Relaxed structures: P42/mnm IrO2(101) on Pmc21 AlInN2(110) [wurtzite (10-10)]

3 cells of IrO2(101) on 2 of AlInN2(110), with [10-1] along [001]; the film is strained by −1.1% and −1.9% in the plane and +1.2% along its normal. The learned potential PET-MAD placed the film on the substrate, for up to three pairs of terminations. DFT then relaxed up to 6 Å on each side of the interface, with the rest of the substrate held and the rest of the film rigid, and the same atoms of each slab alone.

The strained slab of P42/mnm IrO2(101) alone (30 Ir and 60 O atoms), relaxed in r2SCAN+rVV10:
90
Lattice="5.3682 0 0 0 13.2685 0 0 0 25.6" pbc="T T F"
O 2.998 3.408 6.796
O 0.313 3.924 6.796
O 2.998 7.831 6.796
O 0.313 8.347 6.796
O 2.998 12.254 6.796
O 0.313 12.77 6.796
Ir 1.828 0.252 7.588
Ir 4.513 2.656 7.587
Ir 1.828 4.675 7.588
Ir 4.513 7.079 7.587
Ir 1.828 9.098 7.588
Ir 4.512 11.502 7.587
O 3.443 1.203 8.371
O 0.758 1.706 8.371
O 3.443 5.626 8.371
O 0.758 6.129 8.371
O 3.443 10.048 8.371
O 0.758 10.552 8.371
O 4.767 3.381 9.394
O 2.082 3.95 9.394
O 4.767 7.804 9.394
O 2.082 8.373 9.394
O 4.767 12.227 9.394
O 2.082 12.796 9.394
Ir 3.677 0.368 10.172
Ir 0.993 2.54 10.172
Ir 3.677 4.791 10.172
Ir 0.993 6.963 10.172
Ir 3.677 9.213 10.172
Ir 0.993 11.386 10.172
O 5.267 1.183 11.01
O 2.583 1.725 11.01
O 5.267 5.606 11.01
O 2.583 6.147 11.01
O 5.267 10.029 11.01
O 2.583 10.57 11.01
O 1.188 3.397 11.976
O 3.873 3.933 11.976
O 1.188 7.82 11.976
O 3.873 8.356 11.976
O 1.188 12.243 11.976
O 3.873 12.779 11.976
Ir 0.091 0.348 12.799
Ir 2.776 2.559 12.799
Ir 0.091 4.771 12.799
Ir 2.776 6.982 12.799
Ir 0.091 9.194 12.799
Ir 2.776 11.405 12.799
O 1.669 1.199 13.622
O 4.36 1.703 13.624
O 1.669 5.622 13.622
O 4.36 6.126 13.624
O 1.669 10.045 13.622
O 4.36 10.549 13.624
O 2.975 3.395 14.593
O 0.291 3.933 14.595
O 2.975 7.818 14.593
O 0.291 8.356 14.595
O 2.975 12.241 14.593
O 0.291 12.779 14.595
Ir 1.887 0.329 15.426
Ir 4.571 2.576 15.426
Ir 1.887 4.752 15.426
Ir 4.571 6.999 15.426
Ir 1.887 9.174 15.426
Ir 4.571 11.422 15.426
O 3.501 1.157 16.196
O 0.816 1.745 16.198
O 3.501 5.58 16.196
O 0.816 6.168 16.198
O 3.501 10.002 16.196
O 0.816 10.591 16.198
O 4.806 3.412 17.224
O 2.122 3.916 17.225
O 4.806 7.835 17.224
O 2.122 8.339 17.225
O 4.806 12.258 17.224
O 2.122 12.761 17.225
Ir 3.738 0.459 18.019
Ir 1.055 2.445 18.019
Ir 3.738 4.882 18.019
Ir 1.055 6.868 18.019
Ir 3.738 9.305 18.019
Ir 1.055 11.29 18.019
O 5.269 1.187 18.846
O 2.586 1.726 18.847
O 5.269 5.61 18.846
O 2.586 6.149 18.847
O 5.269 10.033 18.846
O 2.586 10.571 18.847
